Relaxed crystal structures

Bi24CrSb7Te48 (Cm), relaxed in r2SCAN+rVV10:
{"group": "Cm", "cell": {"a": 26.217, "b": 17.322, "c": 15.161, "beta": 124.41}, "sites": [["Bi", "2a", 0, 0, 0], ["Bi", "2a", 0.0776, 0, 0.5351], ["Bi", "2a", 0.2551, 0, 0.2876], ["Bi", "2a", 0.4954, 0, 0.9978], ["Bi", "2a", 0.5778, 0, 0.537], ["Bi", "2a", 0.7577, 0, 0.2924], ["Bi", "4b", 0.0782, 0.252, 0.5353], ["Bi", "4b", 0.1695, 0.1261, 0.4228], ["Bi", "4b", 0.1695, 0.3762, 0.422], ["Bi", "4b", 0.2564, 0.251, 0.2896], ["Bi", "4b", 0.3503, 0.1252, 0.1809], ["Bi", "4b", 0.3537, 0.3746, 0.1869], ["Bi", "4b", 0.4279, 0.1231, 0.7026], ["Bi", "4b", 0.4312, 0.3746, 0.7116], ["Bi", "4b", 0.497, 0.2493, 0.0012], ["Cr", "2a", 0.5864, 0, 0.82], ["Sb", "2a", 0.108, 0, 0.8308], ["Sb", "4b", 0.1055, 0.2538, 0.8299], ["Sb", "4b", 0.3207, 0.1258, 0.8818], ["Sb", "4b", 0.325, 0.3751, 0.8846], ["Te", "2a", 0.1244, 0, 0.2445], ["Te", "2a", 0.2057, 0, 0.5985], ["Te", "2a", 0.2844, 0, 0.9676], ["Te", "2a", 0.3735, 0, 0.7838], ["Te", "2a", 0.3909, 0, 0.3418], ["Te", "2a", 0.4786, 0, 0.6299], ["Te", "2a", 0.6252, 0, 0.2422], ["Te", "2a", 0.7061, 0, 0.6001], ["Te", "2a", 0.7916, 0, 0.9737], ["Te", "2a", 0.8755, 0, 0.7872], ["Te", "2a", 0.8935, 0, 0.3485], ["Te", "2a", 0.9861, 0, 0.6422], ["Te", "4b", 0.0347, 0.1274, 0.3733], ["Te", "4b", 0.035, 0.3761, 0.3706], ["Te", "4b", 0.0535, 0.126, 0.9267], ["Te", "4b", 0.0551, 0.3857, 0.9146], ["Te", "4b", 0.1248, 0.2505, 0.2438], ["Te", "4b", 0.1374, 0.3893, 0.7595], ["Te", "4b", 0.1438, 0.1262, 0.7457], ["Te", "4b", 0.2066, 0.2515, 0.5997], ["Te", "4b", 0.2212, 0.1257, 0.1125], ["Te", "4b", 0.2241, 0.3756, 0.1153], ["Te", "4b", 0.285, 0.2519, 0.9667], ["Te", "4b", 0.3, 0.1248, 0.4666], ["Te", "4b", 0.3019, 0.3747, 0.4698], ["Te", "4b", 0.3753, 0.249, 0.7867], ["Te", "4b", 0.3921, 0.2482, 0.3465], ["Te", "4b", 0.4427, 0.124, 0.0714], ["Te", "4b", 0.447, 0.3722, 0.0742], ["Te", "4b", 0.4846, 0.2506, 0.6389]]}

Bi24WSb7Te48 (Cm), relaxed in r2SCAN+rVV10:
{"group": "Cm", "cell": {"a": 26.122, "b": 17.333, "c": 15.212, "beta": 124.41}, "sites": [["Bi", "2a", 0, 0, 0], ["Bi", "2a", 0.0757, 0, 0.5324], ["Bi", "2a", 0.2551, 0, 0.2881], ["Bi", "2a", 0.4962, 0, 0.9973], ["Bi", "2a", 0.5758, 0, 0.5349], ["Bi", "2a", 0.7577, 0, 0.2935], ["Bi", "4b", 0.0771, 0.2526, 0.5342], ["Bi", "4b", 0.1694, 0.126, 0.423], ["Bi", "4b", 0.1698, 0.3762, 0.4228], ["Bi", "4b", 0.2565, 0.251, 0.2908], ["Bi", "4b", 0.352, 0.1252, 0.1844], ["Bi", "4b", 0.3554, 0.3745, 0.1909], ["Bi", "4b", 0.4266, 0.1246, 0.704], ["Bi", "4b", 0.4311, 0.3749, 0.7135], ["Bi", "4b", 0.497, 0.25, 0.0021], ["W", "2a", 0.5892, 0, 0.8193], ["Sb", "2a", 0.1087, 0, 0.8312], ["Sb", "4b", 0.1067, 0.2513, 0.8301], ["Sb", "4b", 0.3207, 0.1256, 0.8843], ["Sb", "4b", 0.3238, 0.3751, 0.8864], ["Te", "2a", 0.1239, 0, 0.2452], ["Te", "2a", 0.2049, 0, 0.5978], ["Te", "2a", 0.2851, 0, 0.971], ["Te", "2a", 0.3733, 0, 0.7851], ["Te", "2a", 0.3916, 0, 0.344], ["Te", "2a", 0.4787, 0, 0.6346], ["Te", "2a", 0.6248, 0, 0.2432], ["Te", "2a", 0.705, 0, 0.5998], ["Te", "2a", 0.792, 0, 0.9781], ["Te", "2a", 0.8748, 0, 0.7888], ["Te", "2a", 0.8944, 0, 0.3512], ["Te", "2a", 0.986, 0, 0.6441], ["Te", "4b", 0.0341, 0.1277, 0.3725], ["Te", "4b", 0.0344, 0.3761, 0.3699], ["Te", "4b", 0.0541, 0.1257, 0.9274], ["Te", "4b", 0.0562, 0.3865, 0.9132], ["Te", "4b", 0.1244, 0.2506, 0.245], ["Te", "4b", 0.1392, 0.3873, 0.7591], ["Te", "4b", 0.144, 0.1257, 0.7445], ["Te", "4b", 0.2061, 0.2514, 0.5991], ["Te", "4b", 0.2221, 0.1259, 0.1147], ["Te", "4b", 0.2249, 0.3757, 0.1175], ["Te", "4b", 0.2856, 0.2513, 0.9706], ["Te", "4b", 0.3005, 0.1246, 0.4672], ["Te", "4b", 0.3024, 0.3747, 0.4706], ["Te", "4b", 0.3746, 0.2497, 0.7887], ["Te", "4b", 0.3929, 0.2479, 0.3492], ["Te", "4b", 0.4436, 0.1236, 0.0719], ["Te", "4b", 0.4469, 0.3722, 0.0744], ["Te", "4b", 0.4848, 0.251, 0.6412]]}

Bi24NbSb7Te48 (P1), relaxed in r2SCAN+rVV10:
{"group": "P1", "cell": {"a": 15.668, "b": 15.216, "c": 15.695, "alpha": 118.11, "beta": 67.2, "gamma": 118.05}, "sites": [["Bi", "1a", 0.0465, 0.6679, 0.6715], ["Bi", "1a", 0.196, 0.3197, 0.0739], ["Bi", "1a", 0.9709, 0.1376, 0.5962], ["Bi", "1a", 0.2774, 0.8486, 0.1508], ["Bi", "1a", 0.2262, 0.4273, 0.8537], ["Bi", "1a", 0.0158, 0.5613, 0.8936], ["Bi", "1a", 0.5451, 0.6708, 0.174], ["Bi", "1a", 0.7019, 0.33, 0.5798], ["Bi", "1a", 0.4688, 0.1361, 0.0927], ["Bi", "1a", 0.7776, 0.8515, 0.6522], ["Bi", "1a", 0.7285, 0.4308, 0.355], ["Bi", "1a", 0.5174, 0.5606, 0.3914], ["Bi", "1a", 0.302, 0.6725, 0.4214], ["Bi", "1a", 0.4473, 0.3208, 0.8238], ["Bi", "1a", 0.2182, 0.1402, 0.3441], ["Bi", "1a", 0.5235, 0.8423, 0.8967], ["Bi", "1a", 0.478, 0.4283, 0.6032], ["Bi", "1a", 0.2652, 0.5588, 0.6397], ["Bi", "1a", 0.7977, 0.6712, 0.925], ["Bi", "1a", 0.9509, 0.3274, 0.326], ["Bi", "1a", 0.7183, 0.1397, 0.844], ["Bi", "1a", 0.0279, 0.851, 0.4025], ["Bi", "1a", 0.9772, 0.4304, 0.1052], ["Bi", "1a", 0.7648, 0.5604, 0.1426], ["Nb", "1a", 0.5592, 0.9518, 0.1855], ["Sb", "1a", 0.669, 0.0233, 0.545], ["Sb", "1a", 0.0795, 0.9688, 0.705], ["Sb", "1a", 0.1665, 0.022, 0.0433], ["Sb", "1a", 0.8282, 0.9683, 0.9532], ["Sb", "1a", 0.9176, 0.0242, 0.296], ["Sb", "1a", 0.3291, 0.9662, 0.4543], ["Sb", "1a", 0.4182, 0.0228, 0.792], ["Te", "1a", 0.7614, 0.1147, 0.3873], ["Te", "1a", 0.4925, 0.8891, 0.3536], ["Te", "1a", 0.1758, 0.7346, 0.8011], ["Te", "1a", 0.0663, 0.2531, 0.945], ["Te", "1a", 0.345, 0.9235, 0.9703], ["Te", "1a", 0.9003, 0.0653, 0.7752], ["Te", "1a", 0.0947, 0.3819, 0.722], ["Te", "1a", 0.1476, 0.6085, 0.0245], ["Te", "1a", 0.4489, 0.7663, 0.0687], ["Te", "1a", 0.7902, 0.2113, 0.6699], ["Te", "1a", 0.3619, 0.4793, 0.9898], ["Te", "1a", 0.8776, 0.509, 0.759], ["Te", "1a", 0.2559, 0.1081, 0.882], ["Te", "1a", 0.9899, 0.8824, 0.8657], ["Te", "1a", 0.6755, 0.7373, 0.3023], ["Te", "1a", 0.5728, 0.255, 0.4474], ["Te", "1a", 0.8459, 0.926, 0.4708], ["Te", "1a", 0.4155, 0.0581, 0.2702], ["Te", "1a", 0.5962, 0.3812, 0.2217], ["Te", "1a", 0.6479, 0.6078, 0.5256], ["Te", "1a", 0.9572, 0.7815, 0.5823], ["Te", "1a", 0.2907, 0.2096, 0.1644], ["Te", "1a", 0.8657, 0.4886, 0.4912], ["Te", "1a", 0.3817, 0.507, 0.2557], ["Te", "1a", 0.0047, 0.1074, 0.1333], ["Te", "1a", 0.7272, 0.8985, 0.1222], ["Te", "1a", 0.4276, 0.7352, 0.5527], ["Te", "1a", 0.3175, 0.2534, 0.6944], ["Te", "1a", 0.5963, 0.9273, 0.7201], ["Te", "1a", 0.1507, 0.065, 0.525], ["Te", "1a", 0.3463, 0.382, 0.4702], ["Te", "1a", 0.3958, 0.6039, 0.7719], ["Te", "1a", 0.7079, 0.7792, 0.8298], ["Te", "1a", 0.0454, 0.211, 0.4148], ["Te", "1a", 0.6108, 0.4867, 0.7429], ["Te", "1a", 0.1321, 0.5089, 0.503], ["Te", "1a", 0.5076, 0.1086, 0.6314], ["Te", "1a", 0.2399, 0.8812, 0.6157], ["Te", "1a", 0.9265, 0.7365, 0.0543], ["Te", "1a", 0.8202, 0.2561, 0.1964], ["Te", "1a", 0.098, 0.9247, 0.2201], ["Te", "1a", 0.6416, 0.0516, 0.034], ["Te", "1a", 0.8453, 0.3831, 0.9725], ["Te", "1a", 0.8979, 0.6083, 0.2753], ["Te", "1a", 0.2058, 0.7794, 0.3319], ["Te", "1a", 0.5391, 0.2104, 0.9166], ["Te", "1a", 0.1159, 0.4858, 0.2382], ["Te", "1a", 0.6304, 0.5084, 0.0069]]}

Bi24ZrSb7Te48 (Cm), relaxed in r2SCAN+rVV10:
{"group": "Cm", "cell": {"a": 26.156, "b": 17.402, "c": 15.07, "beta": 124.83}, "sites": [["Bi", "2a", 0, 0, 0], ["Bi", "2a", 0.0792, 0, 0.5339], ["Bi", "2a", 0.259, 0, 0.2888], ["Bi", "2a", 0.5023, 0, 0.0048], ["Bi", "2a", 0.5828, 0, 0.5465], ["Bi", "2a", 0.7603, 0, 0.2905], ["Bi", "4b", 0.0009, 0.249, 0.0059], ["Bi", "4b", 0.0827, 0.2498, 0.5394], ["Bi", "4b", 0.1728, 0.1246, 0.4247], ["Bi", "4b", 0.1735, 0.3757, 0.427], ["Bi", "4b", 0.2597, 0.247, 0.2941], ["Bi", "4b", 0.3561, 0.376, 0.18], ["Bi", "4b", 0.3605, 0.1235, 0.1953], ["Bi", "4b", 0.4352, 0.3741, 0.7158], ["Bi", "4b", 0.444, 0.1196, 0.7172], ["Zr", "2a", 0.6479, 0, 0.9014], ["Sb", "2a", 0.1103, 0, 0.8354], ["Sb", "4b", 0.1156, 0.2481, 0.8384], ["Sb", "4b", 0.3214, 0.3677, 0.875], ["Sb", "4b", 0.3285, 0.122, 0.887], ["Te", "2a", 0.1275, 0, 0.2458], ["Te", "2a", 0.2095, 0, 0.6038], ["Te", "2a", 0.2926, 0, 0.9765], ["Te", "2a", 0.3787, 0, 0.7863], ["Te", "2a", 0.3977, 0, 0.3604], ["Te", "2a", 0.5138, 0, 0.6834], ["Te", "2a", 0.629, 0, 0.2464], ["Te", "2a", 0.7111, 0, 0.6054], ["Te", "2a", 0.7885, 0, 0.9689], ["Te", "2a", 0.8768, 0, 0.7839], ["Te", "2a", 0.8962, 0, 0.3448], ["Te", "2a", 0.9883, 0, 0.6431], ["Te", "4b", 0.0381, 0.1276, 0.3724], ["Te", "4b", 0.0383, 0.3766, 0.3777], ["Te", "4b", 0.0584, 0.1245, 0.9325], ["Te", "4b", 0.0641, 0.3797, 0.9351], ["Te", "4b", 0.1277, 0.2498, 0.2484], ["Te", "4b", 0.1489, 0.1232, 0.7505], ["Te", "4b", 0.1511, 0.3796, 0.7658], ["Te", "4b", 0.2116, 0.25, 0.6035], ["Te", "4b", 0.2231, 0.382, 0.0999], ["Te", "4b", 0.2284, 0.1248, 0.115], ["Te", "4b", 0.2909, 0.2467, 0.9724], ["Te", "4b", 0.3049, 0.1271, 0.4676], ["Te", "4b", 0.3046, 0.3758, 0.4684], ["Te", "4b", 0.3784, 0.2478, 0.7876], ["Te", "4b", 0.3944, 0.2545, 0.3477], ["Te", "4b", 0.4446, 0.3747, 0.0699], ["Te", "4b", 0.4503, 0.1245, 0.0794], ["Te", "4b", 0.4925, 0.2499, 0.647]]}

Bi24VSb7Te48 (P1), relaxed in r2SCAN+rVV10:
{"group": "P1", "cell": {"a": 15.729, "b": 15.171, "c": 15.69, "alpha": 118.25, "beta": 66.93, "gamma": 117.99}, "sites": [["Bi", "1a", 0.0465, 0.6679, 0.6715], ["Bi", "1a", 0.1947, 0.3137, 0.0688], ["Bi", "1a", 0.9699, 0.1339, 0.5934], ["Bi", "1a", 0.2738, 0.8367, 0.144], ["Bi", "1a", 0.2261, 0.4226, 0.8493], ["Bi", "1a", 0.0129, 0.5557, 0.8885], ["Bi", "1a", 0.5478, 0.6699, 0.1709], ["Bi", "1a", 0.6977, 0.3207, 0.5727], ["Bi", "1a", 0.4653, 0.1324, 0.09], ["Bi", "1a", 0.777, 0.8454, 0.6494], ["Bi", "1a", 0.728, 0.4263, 0.3516], ["Bi", "1a", 0.5155, 0.5555, 0.3871], ["Bi", "1a", 0.2989, 0.6679, 0.421], ["Bi", "1a", 0.445, 0.313, 0.8178], ["Bi", "1a", 0.2179, 0.1349, 0.3398], ["Bi", "1a", 0.5237, 0.8409, 0.8985], ["Bi", "1a", 0.478, 0.4248, 0.5996], ["Bi", "1a", 0.2665, 0.557, 0.6379], ["Bi", "1a", 0.7954, 0.6707, 0.926], ["Bi", "1a", 0.9507, 0.3222, 0.3229], ["Bi", "1a", 0.7167, 0.1353, 0.8416], ["Bi", "1a", 0.0273, 0.846, 0.3985], ["Bi", "1a", 0.9755, 0.4235, 0.101], ["Bi", "1a", 0.7638, 0.5561, 0.1398], ["V", "1a", 0.5536, 0.9467, 0.1767], ["Sb", "1a", 0.6711, 0.0193, 0.5419], ["Sb", "1a", 0.0784, 0.9645, 0.7012], ["Sb", "1a", 0.1651, 0.0163, 0.0401], ["Sb", "1a", 0.8228, 0.9623, 0.9529], ["Sb", "1a", 0.9197, 0.0183, 0.2926], ["Sb", "1a", 0.3288, 0.9648, 0.4459], ["Sb", "1a", 0.4172, 0.016, 0.7882], ["Te", "1a", 0.7611, 0.1075, 0.3841], ["Te", "1a", 0.4987, 0.8979, 0.3414], ["Te", "1a", 0.1748, 0.7318, 0.7999], ["Te", "1a", 0.0668, 0.2474, 0.9389], ["Te", "1a", 0.3446, 0.9185, 0.9663], ["Te", "1a", 0.8976, 0.0605, 0.773], ["Te", "1a", 0.0956, 0.378, 0.7173], ["Te", "1a", 0.144, 0.6, 0.0189], ["Te", "1a", 0.4455, 0.7607, 0.0689], ["Te", "1a", 0.7884, 0.2078, 0.6693], ["Te", "1a", 0.3607, 0.4735, 0.9849], ["Te", "1a", 0.8772, 0.5072, 0.7555], ["Te", "1a", 0.2549, 0.1011, 0.8773], ["Te", "1a", 0.9881, 0.8788, 0.8629], ["Te", "1a", 0.6753, 0.7336, 0.3], ["Te", "1a", 0.5698, 0.2502, 0.4417], ["Te", "1a", 0.8464, 0.921, 0.4679], ["Te", "1a", 0.4073, 0.0486, 0.2631], ["Te", "1a", 0.5959, 0.3762, 0.2184], ["Te", "1a", 0.6469, 0.6038, 0.5211], ["Te", "1a", 0.9574, 0.7761, 0.5783], ["Te", "1a", 0.2883, 0.2056, 0.1608], ["Te", "1a", 0.8628, 0.4825, 0.4883], ["Te", "1a", 0.3813, 0.504, 0.2526], ["Te", "1a", 0.0035, 0.1011, 0.1296], ["Te", "1a", 0.7205, 0.888, 0.1169], ["Te", "1a", 0.4275, 0.7332, 0.5496], ["Te", "1a", 0.3176, 0.247, 0.6878], ["Te", "1a", 0.595, 0.9198, 0.7195], ["Te", "1a", 0.149, 0.0607, 0.5215], ["Te", "1a", 0.3462, 0.3778, 0.4677], ["Te", "1a", 0.3959, 0.6033, 0.77], ["Te", "1a", 0.7058, 0.773, 0.8266], ["Te", "1a", 0.0434, 0.2076, 0.413], ["Te", "1a", 0.6096, 0.4798, 0.7387], ["Te", "1a", 0.1328, 0.5063, 0.5005], ["Te", "1a", 0.5073, 0.1001, 0.6254], ["Te", "1a", 0.2403, 0.8796, 0.6108], ["Te", "1a", 0.925, 0.7328, 0.0522], ["Te", "1a", 0.8202, 0.2494, 0.1936], ["Te", "1a", 0.0959, 0.9215, 0.2174], ["Te", "1a", 0.6406, 0.0515, 0.0379], ["Te", "1a", 0.8444, 0.3773, 0.9683], ["Te", "1a", 0.8971, 0.6036, 0.2708], ["Te", "1a", 0.2056, 0.7733, 0.328], ["Te", "1a", 0.537, 0.2055, 0.9121], ["Te", "1a", 0.114, 0.4805, 0.2338], ["Te", "1a", 0.6292, 0.5046, 0.0049]]}

Bi24CuSb7Te48 (Cm), relaxed in r2SCAN+rVV10:
{"group": "Cm", "cell": {"a": 26.452, "b": 17.321, "c": 14.952, "beta": 123.84}, "sites": [["Bi", "2a", 0, 0, 0], ["Bi", "2a", 0.0878, 0, 0.6419], ["Bi", "2a", 0.261, 0, 0.2405], ["Bi", "2a", 0.4995, 0, 0.0035], ["Bi", "2a", 0.5891, 0, 0.6508], ["Bi", "2a", 0.7615, 0, 0.2436], ["Bi", "4b", 0.0026, 0.2542, 0.0103], ["Bi", "4b", 0.0931, 0.2526, 0.6431], ["Bi", "4b", 0.1746, 0.1254, 0.9342], ["Bi", "4b", 0.1768, 0.3748, 0.9391], ["Bi", "4b", 0.2618, 0.2502, 0.2437], ["Bi", "4b", 0.3463, 0.1249, 0.5356], ["Bi", "4b", 0.3472, 0.3751, 0.5355], ["Bi", "4b", 0.437, 0.1228, 0.1763], ["Bi", "4b", 0.4367, 0.3742, 0.1723], ["Cu", "2a", 0.5925, 0, 0.4608], ["Sb", "2a", 0.107, 0, 0.3873], ["Sb", "4b", 0.1077, 0.2526, 0.3854], ["Sb", "4b", 0.3286, 0.1257, 0.7903], ["Sb", "4b", 0.3314, 0.3751, 0.7924], ["Te", "2a", 0.1316, 0, 0.0294], ["Te", "2a", 0.2134, 0, 0.8309], ["Te", "2a", 0.2865, 0, 0.6299], ["Te", "2a", 0.3801, 0, 0.9849], ["Te", "2a", 0.3932, 0, 0.4624], ["Te", "2a", 0.4787, 0, 0.3452], ["Te", "2a", 0.6321, 0, 0.0297], ["Te", "2a", 0.7153, 0, 0.8336], ["Te", "2a", 0.7863, 0, 0.6294], ["Te", "2a", 0.8816, 0, 0.9883], ["Te", "2a", 0.8935, 0, 0.4597], ["Te", "2a", 0.99, 0, 0.3516], ["Te", "4b", 0.0436, 0.1271, 0.7165], ["Te", "4b", 0.0442, 0.3724, 0.7223], ["Te", "4b", 0.0553, 0.1245, 0.1885], ["Te", "4b", 0.055, 0.3781, 0.1903], ["Te", "4b", 0.1326, 0.2504, 0.0304], ["Te", "4b", 0.1481, 0.1265, 0.5454], ["Te", "4b", 0.1481, 0.3754, 0.5432], ["Te", "4b", 0.2166, 0.2496, 0.8365], ["Te", "4b", 0.2217, 0.1249, 0.3451], ["Te", "4b", 0.2221, 0.375, 0.3452], ["Te", "4b", 0.2866, 0.2522, 0.629], ["Te", "4b", 0.304, 0.125, 0.1475], ["Te", "4b", 0.3059, 0.3749, 0.151], ["Te", "4b", 0.3816, 0.2504, 0.9862], ["Te", "4b", 0.3936, 0.2494, 0.461], ["Te", "4b", 0.4451, 0.1256, 0.8235], ["Te", "4b", 0.4471, 0.3741, 0.8237], ["Te", "4b", 0.4911, 0.2486, 0.3533]]}

Bi24TiSb7Te48 (Cm), relaxed in r2SCAN+rVV10:
{"group": "Cm", "cell": {"a": 26.185, "b": 17.346, "c": 15.188, "beta": 124.39}, "sites": [["Bi", "2a", 0, 0, 0], ["Bi", "2a", 0.0764, 0, 0.5322], ["Bi", "2a", 0.2566, 0, 0.2898], ["Bi", "2a", 0.4966, 0, 0.9994], ["Bi", "2a", 0.5772, 0, 0.5345], ["Bi", "2a", 0.7583, 0, 0.2928], ["Bi", "4b", 0.0784, 0.2517, 0.5347], ["Bi", "4b", 0.17, 0.1259, 0.4224], ["Bi", "4b", 0.1702, 0.3759, 0.4224], ["Bi", "4b", 0.2571, 0.2507, 0.2912], ["Bi", "4b", 0.3495, 0.1256, 0.1784], ["Bi", "4b", 0.3551, 0.3741, 0.1893], ["Bi", "4b", 0.4291, 0.1246, 0.7083], ["Bi", "4b", 0.4313, 0.375, 0.7124], ["Bi", "4b", 0.4974, 0.2497, 0.0022], ["Ti", "2a", 0.5816, 0, 0.807], ["Sb", "2a", 0.1081, 0, 0.8311], ["Sb", "4b", 0.1065, 0.2515, 0.8292], ["Sb", "4b", 0.3211, 0.1262, 0.8829], ["Sb", "4b", 0.3238, 0.3761, 0.8853], ["Te", "2a", 0.1251, 0, 0.2442], ["Te", "2a", 0.2052, 0, 0.5976], ["Te", "2a", 0.2843, 0, 0.9675], ["Te", "2a", 0.3741, 0, 0.7856], ["Te", "2a", 0.3913, 0, 0.3374], ["Te", "2a", 0.4719, 0, 0.6216], ["Te", "2a", 0.6256, 0, 0.2431], ["Te", "2a", 0.7059, 0, 0.5998], ["Te", "2a", 0.7905, 0, 0.9746], ["Te", "2a", 0.8751, 0, 0.788], ["Te", "2a", 0.8943, 0, 0.3495], ["Te", "2a", 0.9861, 0, 0.643], ["Te", "4b", 0.0345, 0.1277, 0.3722], ["Te", "4b", 0.0354, 0.3756, 0.3703], ["Te", "4b", 0.0536, 0.1254, 0.927], ["Te", "4b", 0.0563, 0.3851, 0.9179], ["Te", "4b", 0.1251, 0.2507, 0.2442], ["Te", "4b", 0.1375, 0.3866, 0.7569], ["Te", "4b", 0.1438, 0.1255, 0.7447], ["Te", "4b", 0.2068, 0.2509, 0.5988], ["Te", "4b", 0.221, 0.1253, 0.1143], ["Te", "4b", 0.2252, 0.3752, 0.117], ["Te", "4b", 0.2845, 0.252, 0.9672], ["Te", "4b", 0.3008, 0.1255, 0.4687], ["Te", "4b", 0.3026, 0.3749, 0.4701], ["Te", "4b", 0.3753, 0.2492, 0.7873], ["Te", "4b", 0.3927, 0.247, 0.3466], ["Te", "4b", 0.443, 0.1245, 0.0719], ["Te", "4b", 0.4463, 0.3722, 0.0734], ["Te", "4b", 0.4848, 0.2511, 0.6404]]}
